Relaxed surfaces of CaHg2O2 (C2/c)

Miller indices refer to the conventional cell with roughly a = 3.6 Å, b = 6.2 Å, c = 17.7 Å, beta = 106.3°. A slab's termination, or an adsorbate's site, needn't be the most stable one. Unless it was free, the lattice is the bulk crystal's, which may come from another functional.

A (100) slab (14 Ca, 28 Hg and 28 O atoms), relaxed in r2SCAN:
70
Lattice="6.181 0 0 0 17.7049 0 0 0 25.9503" pbc="T T F"
Hg 4.182 5.598 7.64
O 4.269 7.582 7.561
Hg 1.999 14.45 7.64
O 1.912 16.435 7.561
Hg 4.19 3.04 7.874
Ca 0.009 8.626 7.946
Hg 1.991 11.892 7.874
Ca 6.172 17.478 7.946
O 4.35 1.071 8.154
O 1.831 9.923 8.154
O 1.066 7.218 9.274
O 5.115 16.071 9.274
Hg 1.083 5.218 9.422
Ca 3.09 8.393 9.426
Hg 5.098 14.07 9.422
Ca 3.091 17.245 9.426
Hg 1.058 2.666 9.635
Hg 5.123 11.519 9.635
O 1.048 0.658 9.749
O 5.133 9.51 9.749
O 4.131 6.887 10.974
O 2.05 15.739 10.974
Hg 4.184 4.881 11.117
Hg 1.997 13.734 11.117
Hg 4.183 2.305 11.318
Ca 0.003 8.015 11.268
Hg 1.998 11.158 11.318
Ca 6.178 16.867 11.268
O 4.123 0.303 11.5
O 2.058 9.156 11.5
O 1.035 6.506 12.707
O 5.146 15.358 12.707
Hg 1.105 4.505 12.866
Hg 5.076 13.357 12.866
Ca 3.09 7.65 12.975
Ca 3.09 16.502 12.975
Hg 1.105 1.943 13.084
Hg 5.076 10.795 13.084
O 5.146 8.794 13.243
O 1.035 17.647 13.243
O 4.123 6.144 14.45
O 2.058 14.997 14.45
Hg 4.183 4.142 14.632
Hg 1.998 12.995 14.632
Ca 6.178 7.285 14.682
Ca 0.003 16.138 14.682
Hg 4.184 1.566 14.833
Hg 1.997 10.419 14.833
O 2.05 8.413 14.976
O 4.131 17.266 14.976
O 1.048 5.79 16.201
O 5.133 14.642 16.201
Hg 1.058 3.781 16.315
Hg 5.123 12.634 16.315
Hg 1.083 1.23 16.529
Ca 3.091 6.907 16.524
Hg 5.098 10.082 16.529
Ca 3.09 15.759 16.524
O 5.115 8.082 16.676
O 1.066 16.934 16.676
O 4.35 5.377 17.797
O 1.831 14.229 17.797
Ca 6.172 6.674 18.004
Ca 0.009 15.527 18.004
Hg 4.19 3.408 18.076
Hg 1.991 12.26 18.076
Hg 4.182 0.85 18.311
Hg 1.999 9.702 18.311
O 1.912 7.718 18.389
O 4.269 16.57 18.389
